Relaxed point defects in P2O3 (P21/m)

Each is one defect in a periodic cell, named by the atoms that it adds and removes. Nearby atoms may have rearranged, and its site needn't be the most stable one. Unless it was free, the lattice is the bulk crystal's, which may come from another functional.

As in place of one P atom (AsO36P23, charge +2), loosely relaxed in HSE06:
60
Lattice="-6.2175 7.6917 0.2087 2.0228 7.6917 -6.2859 -4.1947 -7.6917 -6.0771" pbc="T T T"
P -3.87 3.206 -11.475
O -2.356 2.98 -10.835
O -2.426 0.478 -10.713
O -4.748 3.086 -10.098
O -4.813 0.575 -9.966
P -1.917 1.77 -9.86
O -3.26 5.795 -9.697
O -3.015 -2.114 -9.142
P -4.705 1.884 -8.989
P -7.62 5.893 -9.047
As -5.087 9.415 -9.022
O -3.062 1.843 -8.713
P -4.423 5.889 -8.562
O -1.521 7.13 -8.497
O -1.557 4.622 -8.28
O -7.537 7.135 -7.975
P -4.033 -2.205 -7.882
O -7.151 4.642 -7.92
O -3.916 7.238 -7.753
O -3.945 4.726 -7.535
O -3.544 -0.899 -7.056
P -2.379 7.464 -7.142
O -3.112 -3.378 -6.947
P -2.434 4.544 -6.897
P -8.703 -0.725 -6.687
P -2.041 -0.312 -6.739
P -7.832 4.6 -6.545
O -2.222 6.058 -6.341
O -6.99 1.771 -6.101
O 0.094 9.41 -6.009
O -6.128 9.932 -5.908
O -7.665 5.931 -5.799
P -6.405 0.284 -5.411
P -6.787 3.083 -5.334
P 0.34 3.646 -5.301
P 0.236 7.973 -5.258
P -5.937 8.429 -5.314
O -5.293 3.352 -5.161
O -4.901 0.856 -5.081
O -4.413 8.52 -4.751
O -4.348 11.026 -4.555
P -4.37 2.132 -4.227
O -0.563 0.836 -4.133
O -7.15 0.428 -3.995
O -7.517 3.119 -4.002
O -0.501 3.326 -3.933
P -3.842 9.69 -3.747
O -5.476 5.752 -3.341
P -3.837 5.71 -3.158
P -3.646 -1.904 -3.146
P -0.403 1.994 -2.981
O -5.313 2.065 -2.952
O -4.984 9.63 -2.576
O -3.712 4.382 -2.205
P -6.604 5.681 -2.159
O -3.679 6.873 -2.014
O -6.083 4.341 -1.359
O -6.04 6.853 -1.163
P -4.538 4.058 -0.828
O -4.297 5.465 -0.027

V in place of one P atom (O36P23V, atomic moments summing to 1.7 μB), loosely relaxed in r2SCAN+rVV10:
60
Lattice="-6.2175 7.6917 0.2087 2.0228 7.6917 -6.2859 -4.1947 -7.6917 -6.0771" pbc="T T T"
P -3.93 3.556 -11.463
O -2.36 0.816 -10.974
O -4.721 0.784 -10.119
P -1.813 2.063 -10.053
O -4.748 3.291 -10.063
O -3.345 -1.898 -9.57
O -3.261 5.752 -9.439
P -7.913 5.769 -9.143
P -4.745 9.688 -9.077
P -4.591 2.019 -9.036
O -2.935 2.034 -8.842
O -1.212 4.656 -8.463
P -4.497 -1.978 -8.405
O -1.487 7.154 -8.292
O -7.812 4.417 -8.206
P -4.36 5.695 -8.194
O -7.795 6.932 -7.985
O -3.982 -3.32 -7.597
O -3.958 -0.802 -7.383
O -3.811 4.458 -7.339
O -3.826 6.993 -7.306
P -2.273 7.369 -6.851
P -2.425 -0.684 -6.785
P -8.661 4.088 -6.833
V -2.01 4.374 -6.833
P -8.513 -0.394 -6.736
O -2.213 -2.203 -6.229
O -1.853 6.034 -6.076
O 0.048 9.797 -6.115
O -8.353 -1.847 -6.002
O -6.635 9.301 -5.995
O -6.204 1.902 -5.923
P -0.342 3.077 -5.57
P 0.287 8.309 -5.468
P -5.933 3.38 -5.269
P -6.063 0.441 -5.193
P -6.138 7.902 -5.241
O -4.988 10.895 -5.016
O -4.609 8.389 -4.856
O -4.407 3.125 -4.659
O -4.402 -4.358 -4.647
O -4.531 0.617 -4.604
O -0.981 2.941 -4.101
P -4.144 9.763 -4.093
O -0.661 0.448 -4.002
O -6.811 3.235 -3.882
O -6.922 0.718 -3.82
P -3.959 1.859 -3.693
O -5.24 5.778 -3.295
P -3.627 -1.781 -3.104
P -3.601 5.735 -3.054
P -0.578 1.748 -2.995
O -5.154 9.674 -2.799
O -5.129 1.945 -2.55
P -6.42 5.835 -2.14
O -3.532 4.504 -1.954
O -3.461 7.03 -2.037
O -5.852 7.113 -1.251
O -5.926 4.593 -1.183
P -4.408 4.361 -0.569

V in place of one P atom (O36P23V, charge -2, atomic moments summing to 1.9 μB), loosely relaxed in r2SCAN+rVV10:
60
Lattice="-6.2175 7.6917 0.2087 2.0228 7.6917 -6.2859 -4.1947 -7.6917 -6.0771" pbc="T T T"
P -4.037 3.335 -11.62
O -2.448 0.716 -10.82
O -4.88 3.202 -10.225
O -4.811 0.7 -10.015
P -1.93 2.053 -10.001
O -3.428 5.823 -9.622
O -3.27 -1.853 -9.5
P -4.781 2.047 -9.062
P -7.824 5.845 -9.112
O -3.086 2.123 -8.816
O -1.527 4.461 -8.649
P -4.587 5.81 -8.43
P -4.412 -1.889 -8.341
O -1.589 6.953 -8.271
O -7.689 4.571 -8.075
O -7.736 7.086 -8
O -4.242 4.487 -7.646
O -3.863 -3.166 -7.459
O -3.991 7.021 -7.468
O -3.889 -0.658 -7.375
V -2.464 4.029 -7.012
P -2.342 -0.463 -6.801
P -2.433 7.128 -6.84
P -8.535 4.295 -6.708
P -8.566 -0.567 -6.518
O -2.106 -1.956 -6.171
O -2.269 5.744 -6.144
O -0.034 9.509 -6.124
O -6.298 1.921 -5.979
O -6.268 9.364 -5.986
O -8.35 -2.068 -5.91
P -0.754 3.08 -5.806
P -6.039 3.415 -5.348
P 0.218 8.099 -5.325
P -6.059 0.468 -5.247
P -5.847 8.027 -5.126
O -4.524 -4.497 -4.754
O -4.505 0.698 -4.752
O -4.462 3.211 -4.843
O -4.358 8.395 -4.665
O -3.952 10.968 -4.721
O -0.698 3.132 -4.17
O -0.491 0.637 -3.951
P -3.902 1.961 -3.896
O -6.811 3.253 -3.908
O -6.856 0.746 -3.843
P -3.7 9.779 -3.841
P -3.772 -1.897 -3.162
O -5.267 5.819 -3.19
P -0.356 1.99 -3.017
P -3.623 5.815 -2.97
P -6.669 2.016 -2.814
O -5.017 2.014 -2.692
O -4.979 9.814 -2.655
O -3.51 4.502 -1.991
P -6.437 5.752 -2.033
O -3.518 7.01 -1.832
O -5.897 4.447 -1.192
O -5.899 6.96 -1.037
P -4.377 4.183 -0.602

V in place of one P atom (O36P23V, charge -3, atomic moments summing to 2.5 μB), loosely relaxed in r2SCAN+rVV10:
60
Lattice="-6.2175 7.6917 0.2087 2.0228 7.6917 -6.2859 -4.1947 -7.6917 -6.0771" pbc="T T T"
O -3.864 2.159 -12.137
P -3.677 0.646 -11.525
P -3.735 3.571 -11.306
O -2.183 0.835 -10.812
O -2.23 3.32 -10.632
O -4.625 0.762 -10.208
O -5.232 8.263 -10.075
O -4.656 3.244 -9.993
O -3.291 -2.014 -9.778
P -1.756 2.018 -9.764
O -3.247 5.859 -9.457
P -7.947 5.704 -9.168
P -4.619 1.895 -9.018
V -5.53 9.765 -8.813
P -4.67 -2.032 -8.712
O -2.977 1.925 -8.693
P -4.377 5.952 -8.266
O -1.478 4.666 -8.162
O -1.442 7.16 -8.243
O -7.863 4.459 -8.095
O -7.874 6.959 -8.102
O -4.466 -0.807 -7.857
O -4.097 -3.336 -7.745
O -3.785 7.207 -7.421
O -3.843 4.707 -7.315
O -3.856 12.509 -7.093
P -2.233 -0.524 -6.758
P -8.875 4.189 -6.82
P -2.277 7.46 -6.836
P -8.339 -0.201 -6.67
P -2.317 4.517 -6.744
O -6.036 8.664 -6.635
O -2.528 -2.062 -6.254
P -5.693 10.209 -6.195
O -2.029 5.995 -6.109
O -8.188 -1.625 -5.856
O -6.459 2.108 -5.653
P -6.328 7.255 -5.722
O -4.268 10.175 -5.502
O -0.434 2.654 -5.081
P -6.251 0.609 -4.991
P -6.313 3.609 -4.976
O -3.712 7.856 -4.69
O -4.786 0.855 -4.257
O -4.821 3.381 -4.264
O -6.822 7.925 -4.279
P -3.64 9.273 -4.172
O -7.325 3.576 -3.786
P -0.395 1.678 -3.735
P -4.396 2.131 -3.24
O -5.036 9.414 -3.197
P -3.618 -1.79 -2.978
P -3.692 5.786 -2.978
O -5.348 5.866 -3.028
O -5.544 2.126 -2.183
O -3.415 7.098 -1.995
O -3.561 4.624 -1.776
P -6.407 6.006 -1.807
O -5.758 7.307 -1.046
P -4.314 4.568 -0.34

V in place of one P atom (O36P23V, charge -1, atomic moments summing to 2.5 μB), loosely relaxed in r2SCAN+rVV10:
60
Lattice="-6.2175 7.6917 0.2087 2.0228 7.6917 -6.2859 -4.1947 -7.6917 -6.0771" pbc="T T T"
O -3.928 1.993 -12.103
P -3.721 0.511 -11.433
P -3.708 3.455 -11.39
O -2.182 0.708 -10.836
O -2.171 3.221 -10.794
O -4.576 0.713 -10.042
O -4.569 3.209 -10.007
P -1.641 1.947 -9.908
O -3.217 -1.889 -9.598
O -3.265 5.761 -9.485
P -7.784 5.765 -9.17
V -5.368 9.6 -9.134
P -4.452 1.945 -8.954
O -2.795 1.938 -8.744
P -4.386 -1.911 -8.427
P -4.409 5.758 -8.312
O -1.533 7.13 -8.277
O -7.692 4.475 -8.159
O -1.427 4.62 -8.221
O -7.651 6.989 -8.067
O -3.861 -3.188 -7.551
O -3.82 -0.676 -7.491
O -3.795 4.542 -7.373
O -3.917 7.056 -7.424
P -2.3 -0.519 -6.878
P -2.379 7.359 -6.895
P -8.575 -0.529 -6.774
P -8.517 4.23 -6.753
P -2.257 4.415 -6.812
O -2.098 -1.998 -6.233
O -2.075 5.91 -6.167
O -8.422 -2.025 -6.112
O -6.203 9.648 -6.028
O -6.53 1.834 -5.881
P 0.231 3.425 -5.505
P -6.272 3.357 -5.302
P -6.019 8.161 -5.322
P -6.261 0.333 -5.233
O -4.486 8.355 -4.734
O -4.458 10.872 -4.713
O -4.749 0.603 -4.592
O -4.764 3.145 -4.648
O -0.659 0.693 -4.153
O -0.627 3.198 -4.128
O -7.206 0.326 -3.978
O -7.213 3.432 -4.048
P -3.934 9.599 -3.803
P -4.295 1.895 -3.634
O -5.409 5.772 -3.366
P -3.769 5.698 -3.185
P -0.53 1.933 -3.074
P -3.644 -1.835 -3.033
O -5.098 9.602 -2.648
O -5.409 1.912 -2.527
P -6.546 5.779 -2.183
O -3.661 4.44 -2.133
O -3.578 6.945 -2.122
O -6.046 4.483 -1.293
O -5.954 7.004 -1.261
P -4.504 4.214 -0.744

V in place of one P atom (O36P23V, charge +2), loosely relaxed in r2SCAN+rVV10:
60
Lattice="-6.2175 7.6917 0.2087 2.0228 7.6917 -6.2859 -4.1947 -7.6917 -6.0771" pbc="T T T"
P -3.813 3.331 -11.464
O -2.273 0.62 -10.77
O -2.293 3.109 -10.762
O -4.721 0.587 -10.136
O -4.739 3.106 -10.124
O -5.339 8.329 -9.871
P -1.899 1.864 -9.814
O -3.231 -2.071 -9.612
O -3.323 5.69 -9.537
P -7.805 5.676 -9.173
P -4.724 1.841 -9.077
O -3.069 1.848 -8.719
V -5.464 9.627 -8.719
P -4.409 -2.079 -8.462
O -1.499 4.419 -8.379
P -4.424 5.661 -8.316
O -1.49 6.93 -8.309
O -3.723 9.645 -8.343
O -7.667 4.435 -8.083
O -7.751 6.961 -8.131
O -3.851 -3.321 -7.517
O -3.933 -0.792 -7.549
O -3.854 4.391 -7.436
O -3.83 6.905 -7.412
P -2.421 -0.521 -6.959
P -2.296 4.188 -6.953
P -2.268 7.105 -6.877
P -8.543 4.245 -6.715
O -5.976 9.612 -6.733
P -8.415 -0.32 -6.628
O -2.148 -1.97 -6.248
O -2.031 5.626 -6.221
O 0.238 9.555 -6.097
O -8.218 -1.802 -5.976
P -5.837 8.068 -5.759
P -5.829 11.18 -5.767
O -6.517 1.984 -5.52
P 0.401 8.083 -5.401
O -4.356 10.87 -5.163
O -4.367 8.381 -5.149
P -6.288 0.5 -4.891
P -6.327 3.456 -4.862
O -0.544 0.732 -4.696
O -0.518 3.17 -4.682
P -3.845 9.625 -4.194
O -4.906 0.731 -4.058
O -4.946 3.252 -4.027
P -0.438 1.945 -3.578
O -7.399 3.253 -3.558
O -5.203 6.074 -3.241
P -3.69 -1.98 -3.12
P -4.453 1.986 -3.091
P -3.552 6.003 -3.055
O -5.041 9.628 -3.076
P -6.34 6.043 -2.056
O -3.445 4.71 -2.039
O -3.379 7.225 -1.944
O -5.815 4.735 -1.207
O -5.762 7.263 -1.097
P -4.272 4.457 -0.649

V in place of one P atom (O36P23V, charge +1, atomic moments summing to 1 μB), loosely relaxed in r2SCAN+rVV10:
60
Lattice="-6.2175 7.6917 0.2087 2.0228 7.6917 -6.2859 -4.1947 -7.6917 -6.0771" pbc="T T T"
P -3.849 3.351 -11.49
O -2.299 0.634 -10.838
O -2.32 3.129 -10.818
O -4.734 0.603 -10.161
O -4.753 3.116 -10.137
O -5.321 8.277 -9.959
P -1.899 1.878 -9.889
O -3.235 -2.007 -9.651
O -3.325 5.679 -9.507
P -7.809 5.705 -9.201
P -4.717 1.849 -9.088
O -3.058 1.856 -8.774
V -5.522 9.623 -8.825
P -4.416 -2.019 -8.502
O -1.487 4.405 -8.374
P -4.417 5.639 -8.28
O -1.495 6.913 -8.273
O -3.732 9.637 -8.335
O -7.698 4.448 -8.138
O -7.729 6.978 -8.143
O -3.881 -3.28 -7.582
O -3.92 -0.754 -7.568
O -3.833 4.359 -7.421
O -3.833 6.873 -7.362
P -2.403 -0.532 -6.968
P -2.272 4.154 -6.941
P -8.573 4.223 -6.765
P -2.273 7.08 -6.842
P -8.443 -0.255 -6.699
O -5.976 9.595 -6.546
O -2.163 -1.993 -6.28
O -2.017 5.592 -6.206
O 0.188 9.577 -6.127
O -8.238 -1.726 -6.003
P -5.85 8.104 -5.666
P -5.833 11.106 -5.699
O -6.441 1.988 -5.547
P 0.369 8.102 -5.441
O -4.351 10.86 -5.055
O -4.368 8.355 -5.023
P -6.236 0.498 -4.909
P -6.269 3.463 -4.866
O -0.552 0.719 -4.57
O -0.519 3.171 -4.577
O -4.86 0.72 -4.065
P -3.842 9.614 -4.095
O -4.887 3.241 -4.035
O -7.376 3.312 -3.644
P -0.455 1.949 -3.475
O -5.261 5.998 -3.253
P -3.692 -1.978 -3.1
P -3.611 5.941 -3.077
P -4.485 1.974 -3.036
O -5.048 9.63 -2.981
P -6.38 6.002 -2.052
O -3.466 4.697 -2.01
O -3.431 7.212 -2.029
O -5.836 4.737 -1.156
O -5.802 7.261 -1.156
P -4.289 4.501 -0.608

V in place of one P atom (O36P23V, charge -4), loosely relaxed in r2SCAN+rVV10:
60
Lattice="-6.2175 7.6917 0.2087 2.0228 7.6917 -6.2859 -4.1947 -7.6917 -6.0771" pbc="T T T"
O -3.863 2.321 -11.739
P -3.547 0.801 -11.185
P -3.612 3.714 -10.898
O -2.019 0.969 -10.692
O -2.086 3.493 -10.413
O -4.342 0.864 -9.751
P -1.313 2.146 -9.613
O -4.411 3.35 -9.492
P -8.065 5.215 -9.158
O -2.944 5.95 -9.168
V -5.388 9.851 -9.051
P -1.298 5.994 -8.943
P -4.15 1.988 -8.576
O -2.001 -1.105 -8.463
O -5.16 -1.646 -8.401
O -2.526 2.024 -8.449
O -1.183 7.381 -8.069
P -4.116 6.135 -8.036
O -4.244 -3.961 -7.858
O -7.996 4.137 -7.913
O -1.199 4.915 -7.691
O -3.549 7.484 -7.321
O -3.957 12.688 -7.206
P -2.926 -3.809 -6.966
P -2.732 -0.773 -7.022
O -3.592 5.025 -6.933
P -5.873 9.424 -6.868
P -2.06 7.82 -6.726
P -8.432 -0.07 -6.498
O -5.984 7.821 -6.461
O -3.116 -2.26 -6.413
P -2.081 4.913 -6.291
O -0.868 2.245 -6.111
O -4.628 9.924 -5.991
O -8.343 -1.538 -5.764
O -1.832 6.457 -5.833
O -6.262 2.073 -5.684
P -7.022 6.906 -5.593
P -6.059 3.635 -5.141
P -5.99 0.609 -4.982
O -1.346 0.25 -4.639
P -1.033 1.867 -4.485
O -3.629 8.191 -4.464
O -4.562 3.454 -4.419
P -4.118 9.613 -4.41
O -4.548 0.933 -4.242
O -7.082 3.725 -3.963
O -7.044 0.569 -3.802
O 0.855 5.008 -3.832
O -5.73 9.491 -3.78
P -4.211 2.283 -3.282
P -0.677 4.754 -3.029
O -5.268 6.177 -3.037
P -3.598 6.096 -2.868
O -5.445 2.339 -2.346
P -6.397 6.255 -1.885
O -3.433 7.339 -1.803
O -3.6 4.843 -1.738
O -5.802 7.504 -0.996
P -4.45 4.686 -0.366

V in place of one P atom (O36P23V, charge +1, atomic moments summing to 0.9 μB), relaxed in HSE06:
60
Lattice="-6.2175 7.6917 0.2087 2.0228 7.6917 -6.2859 -4.1947 -7.6917 -6.0771" pbc="T T T"
P -3.848 3.351 -11.495
O -2.309 0.648 -10.848
O -2.331 3.128 -10.824
O -4.728 0.614 -10.179
O -4.75 3.111 -10.152
O -5.318 8.286 -9.971
P -1.913 1.882 -9.9
O -3.231 -2.007 -9.628
O -3.31 5.68 -9.487
P -7.816 5.702 -9.177
P -4.715 1.85 -9.11
V -5.51 9.626 -8.855
O -3.069 1.858 -8.792
P -4.411 -2.028 -8.492
O -1.491 4.411 -8.357
O -3.744 9.643 -8.351
P -4.402 5.639 -8.271
O -1.494 6.905 -8.254
O -7.702 4.448 -8.126
O -7.744 6.962 -8.119
O -3.877 -3.283 -7.579
O -3.914 -0.776 -7.554
O -3.824 4.365 -7.416
O -3.818 6.86 -7.353
P -2.408 -0.548 -6.95
P -2.273 4.155 -6.934
P -8.578 4.222 -6.767
P -2.271 7.068 -6.83
P -8.442 -0.247 -6.718
O -5.974 9.592 -6.532
O -2.172 -2.007 -6.274
O -2.018 5.585 -6.201
O 0.191 9.585 -6.129
O -8.228 -1.699 -6.005
P -5.855 8.107 -5.674
P -5.832 11.095 -5.706
O -6.427 1.987 -5.556
P 0.371 8.113 -5.452
O -4.363 10.849 -5.054
O -4.385 8.356 -5.023
P -6.224 0.506 -4.915
P -6.263 3.455 -4.879
O -0.558 0.72 -4.588
O -0.525 3.159 -4.598
O -4.863 0.738 -4.065
P -3.873 9.609 -4.095
O -4.893 3.23 -4.04
O -7.375 3.305 -3.658
P -0.469 1.945 -3.5
O -5.246 5.985 -3.234
P -3.687 -1.979 -3.075
P -3.603 5.939 -3.072
P -4.486 1.979 -3.043
O -5.074 9.627 -2.991
O -3.467 4.715 -1.992
P -6.366 6.005 -2.044
O -3.433 7.209 -2.037
O -5.792 7.266 -1.168
O -5.816 4.759 -1.139
P -4.28 4.528 -0.589

V in place of one P atom (O36P23V, atomic moments summing to 1.8 μB), loosely relaxed in HSE06:
60
Lattice="-6.2175 7.6917 0.2087 2.0228 7.6917 -6.2859 -4.1947 -7.6917 -6.0771" pbc="T T T"
O -3.956 2.006 -12.126
P -3.761 3.458 -11.409
O -2.235 0.736 -10.84
O -2.232 3.223 -10.792
O -4.629 0.725 -10.087
O -4.63 3.21 -10.045
P -1.763 1.96 -9.899
O -3.225 -1.878 -9.589
O -3.275 5.757 -9.442
P -7.804 5.785 -9.157
V -5.232 9.607 -9.142
P -4.549 1.949 -9.003
O -2.897 1.945 -8.753
P -4.391 -1.905 -8.433
P -4.397 5.754 -8.257
O -1.525 7.096 -8.257
O -1.446 4.594 -8.212
O -7.714 4.501 -8.149
O -7.683 7.006 -8.058
O -3.872 -3.187 -7.56
O -3.844 -0.685 -7.482
O -3.879 7.047 -7.387
O -3.793 4.543 -7.333
P -2.329 -0.519 -6.875
P -2.34 7.322 -6.864
P -8.581 -0.521 -6.777
P -8.559 4.248 -6.771
P -2.253 4.397 -6.797
O -2.124 -2 -6.243
O -2.05 5.879 -6.152
O -8.409 -1.999 -6.102
O -6.144 9.639 -6.086
O -6.422 1.83 -5.929
P 0.262 3.412 -5.544
P -5.985 8.162 -5.355
P 0.428 8.222 -5.386
P -6.207 3.329 -5.309
P -6.213 0.362 -5.233
O -4.472 8.361 -4.752
O -4.446 10.862 -4.738
O -4.741 3.118 -4.597
O -4.741 0.611 -4.541
O -0.635 0.704 -4.207
O -0.605 3.181 -4.186
O -7.193 3.308 -4.052
O -7.199 0.455 -3.98
P -3.93 9.6 -3.823
P -4.259 1.886 -3.607
O -5.397 5.757 -3.335
P -3.761 5.697 -3.159
P -0.519 1.933 -3.125
P -3.658 -1.861 -3.008
O -5.102 9.604 -2.686
O -5.396 1.908 -2.489
P -6.524 5.774 -2.155
O -3.647 4.449 -2.104
O -3.582 6.944 -2.106
O -6.014 4.49 -1.265
O -5.94 7.002 -1.247
P -4.475 4.24 -0.713

V in place of one P atom (O36P23V, charge -1, atomic moments summing to 2.6 μB), loosely relaxed in HSE06:
60
Lattice="-6.2175 7.6917 0.2087 2.0228 7.6917 -6.2859 -4.1947 -7.6917 -6.0771" pbc="T T T"
O -3.927 1.994 -12.11
P -3.729 0.52 -11.444
P -3.716 3.448 -11.399
O -2.202 0.727 -10.84
O -2.19 3.209 -10.8
O -4.585 0.724 -10.066
O -4.58 3.207 -10.031
P -1.679 1.951 -9.908
O -3.211 -1.887 -9.584
O -3.246 5.76 -9.475
P -7.789 5.773 -9.152
V -5.324 9.603 -9.128
P -4.474 1.951 -8.983
O -2.829 1.942 -8.76
P -4.368 -1.907 -8.416
P -4.397 5.77 -8.32
O -1.527 7.12 -8.273
O -1.432 4.627 -8.205
O -7.701 4.496 -8.139
O -7.663 6.99 -8.054
O -3.85 -3.176 -7.542
O -3.821 -0.676 -7.484
O -3.794 4.566 -7.374
O -3.899 7.059 -7.437
P -2.31 -0.52 -6.875
P -2.373 7.365 -6.905
P -8.57 -0.544 -6.756
P -2.268 4.438 -6.808
P -8.521 4.236 -6.74
O -2.106 -1.993 -6.237
O -2.083 5.925 -6.17
O -8.413 -2.041 -6.114
O -6.195 9.646 -6.032
O -6.536 1.831 -5.882
P 0.234 3.413 -5.507
P -6.29 3.345 -5.296
P -6.015 8.168 -5.327
P -6.279 0.341 -5.223
O -4.782 3.129 -4.661
O -4.496 8.365 -4.734
O -4.469 10.862 -4.712
O -4.767 0.613 -4.603
O -0.656 0.698 -4.171
O -0.629 3.186 -4.145
O -7.222 3.442 -4.052
O -7.212 0.313 -3.974
P -3.954 9.599 -3.799
P -4.29 1.895 -3.657
O -5.382 5.765 -3.349
P -3.753 5.695 -3.161
P -0.545 1.929 -3.094
P -3.635 -1.84 -3.018
O -5.123 9.6 -2.663
O -5.354 1.912 -2.513
P -6.52 5.756 -2.18
O -3.638 4.44 -2.122
O -3.575 6.932 -2.097
O -6.016 4.473 -1.29
O -5.933 6.97 -1.252
P -4.484 4.205 -0.748

V in place of one P atom (O36P23V, charge -2, atomic moments summing to 3.2 μB), loosely relaxed in HSE06:
60
Lattice="-6.2175 7.6917 0.2087 2.0228 7.6917 -6.2859 -4.1947 -7.6917 -6.0771" pbc="T T T"
O -3.916 2.021 -12.146
P -3.739 0.555 -11.456
P -3.748 3.476 -11.429
O -2.229 0.773 -10.811
O -2.233 3.253 -10.791
O -4.634 0.756 -10.107
O -4.643 3.247 -10.083
P -1.747 2.006 -9.866
O -3.242 -1.871 -9.593
O -3.273 5.793 -9.503
P -7.833 5.851 -9.116
P -4.581 1.991 -9.03
V -5.297 9.681 -9
O -2.933 2.002 -8.76
P -4.426 -1.896 -8.445
P -4.42 5.862 -8.343
O -1.521 7.115 -8.293
O -1.501 4.628 -8.203
O -7.718 4.603 -8.075
O -7.76 7.094 -8.042
O -3.893 -3.16 -7.559
O -3.921 -0.666 -7.524
O -3.894 7.141 -7.478
O -3.864 4.647 -7.385
P -2.372 7.415 -6.92
P -2.388 -0.412 -6.839
P -2.346 4.478 -6.799
P -8.541 -0.551 -6.663
P -8.585 4.325 -6.715
O -2.222 -1.906 -6.203
O -2.12 5.965 -6.178
O -6.129 9.346 -6.193
O -8.365 -2.05 -6.023
O -6.593 1.892 -5.815
P -6.278 7.837 -5.537
P -5.891 10.828 -5.468
P -6.325 0.405 -5.155
P -6.309 3.408 -5.238
O -4.421 10.696 -4.869
O -3.963 8.213 -4.655
O -4.801 0.663 -4.574
O -4.792 3.172 -4.636
O -0.632 0.479 -4.264
O -0.585 2.955 -4.341
O -7.215 3.493 -3.976
O -7.226 0.399 -3.884
P -3.76 9.473 -3.851
P -4.277 1.938 -3.641
O -5.305 5.78 -3.272
P -0.442 1.752 -3.228
P -3.674 5.765 -3.093
P -3.661 -1.844 -3.02
O -5.075 9.477 -2.766
O -5.308 1.966 -2.472
O -3.55 4.482 -2.06
P -6.449 5.736 -2.119
O -3.516 6.956 -1.976
O -5.931 4.453 -1.24
O -5.898 6.942 -1.164
P -4.394 4.207 -0.699

V in place of one P atom (O36P23V, charge -3, atomic moments summing to 2.6 μB), loosely relaxed in HSE06:
60
Lattice="-6.2175 7.6917 0.2087 2.0228 7.6917 -6.2859 -4.1947 -7.6917 -6.0771" pbc="T T T"
O -3.881 2.161 -12.14
P -3.695 0.655 -11.538
P -3.761 3.565 -11.314
O -2.208 0.849 -10.834
O -2.261 3.314 -10.654
O -4.628 0.765 -10.221
O -4.668 3.23 -10.003
O -3.271 -2.04 -9.762
P -1.782 2.022 -9.796
O -3.227 5.853 -9.44
P -7.932 5.703 -9.161
P -4.627 1.888 -9.036
V -5.497 9.77 -8.816
P -4.64 -2.063 -8.713
O -2.989 1.927 -8.726
P -4.361 5.937 -8.263
O -1.473 4.668 -8.153
O -1.446 7.148 -8.224
O -7.844 4.47 -8.089
O -7.867 6.955 -8.105
O -4.442 -0.834 -7.869
O -4.054 -3.339 -7.742
O -3.778 7.182 -7.412
O -3.828 4.701 -7.317
O -3.85 12.518 -7.087
P -2.238 -0.506 -6.778
P -8.839 4.208 -6.811
P -2.28 7.439 -6.826
P -8.35 -0.203 -6.653
P -2.312 4.51 -6.746
O -6.041 8.682 -6.608
O -2.501 -2.04 -6.268
P -5.698 10.212 -6.159
O -2.034 5.978 -6.109
O -8.195 -1.623 -5.852
O -6.452 2.11 -5.663
P -6.357 7.278 -5.723
O -4.282 10.173 -5.463
O -0.444 2.664 -5.066
P -6.245 0.618 -5.004
P -6.313 3.606 -4.99
O -3.733 7.849 -4.688
O -4.785 0.872 -4.281
O -4.83 3.379 -4.28
O -6.85 7.942 -4.289
P -3.668 9.255 -4.154
O -7.243 0.575 -3.807
O -7.316 3.585 -3.803
P -0.414 1.678 -3.739
P -4.385 2.136 -3.271
O -5.062 9.403 -3.2
P -3.61 -1.793 -2.961
P -3.693 5.798 -2.953
O -5.34 5.876 -3.005
O -5.507 2.124 -2.197
O -3.43 7.1 -1.973
O -3.569 4.641 -1.764
P -6.4 6.009 -1.796
O -5.756 7.3 -1.032
P -4.319 4.578 -0.334

V in place of one P atom (O36P23V, charge +2), relaxed in HSE06:
60
Lattice="-6.2175 7.6917 0.2087 2.0228 7.6917 -6.2859 -4.1947 -7.6917 -6.0771" pbc="T T T"
P -3.801 3.319 -11.462
O -2.273 0.624 -10.761
O -2.294 3.097 -10.751
O -4.709 0.593 -10.147
O -4.728 3.09 -10.134
O -5.332 8.351 -9.872
P -1.91 1.859 -9.808
O -3.233 -2.083 -9.596
O -3.309 5.694 -9.525
P -4.726 1.835 -9.088
P -7.819 5.666 -9.148
V -5.471 9.631 -8.752
O -3.08 1.843 -8.725
P -4.413 -2.106 -8.461
O -1.517 4.42 -8.361
P -4.413 5.668 -8.318
O -1.488 6.913 -8.288
O -3.764 9.66 -8.338
O -7.68 4.427 -8.074
O -7.774 6.937 -8.105
O -3.852 -3.342 -7.527
O -3.949 -0.832 -7.538
O -3.863 4.401 -7.439
O -3.816 6.898 -7.413
P -2.448 -0.563 -6.944
P -2.318 4.18 -6.946
P -2.268 7.091 -6.866
P -8.557 4.216 -6.717
O -5.971 9.612 -6.745
P -8.397 -0.288 -6.628
O -2.174 -2.007 -6.242
O -2.049 5.613 -6.221
O 0.257 9.551 -6.092
O -8.194 -1.764 -5.975
P -5.842 8.088 -5.797
P -5.821 11.157 -5.801
O -6.483 1.993 -5.515
P 0.415 8.085 -5.4
O -4.385 8.384 -5.168
O -4.363 10.856 -5.181
P -6.258 0.513 -4.897
P -6.317 3.462 -4.867
O -0.554 0.737 -4.742
O -0.518 3.159 -4.726
P -3.866 9.617 -4.212
O -4.905 0.767 -4.038
O -4.958 3.253 -4.011
P -0.463 1.941 -3.627
O -7.409 3.242 -3.559
O -5.179 6.085 -3.221
P -3.685 -1.985 -3.096
P -4.466 2.007 -3.067
O -5.075 9.622 -3.118
P -3.536 6.022 -3.038
O -3.428 4.74 -2.022
P -6.309 6.063 -2.041
O -3.37 7.241 -1.938
O -5.781 4.771 -1.187
O -5.735 7.278 -1.094
P -4.248 4.498 -0.633
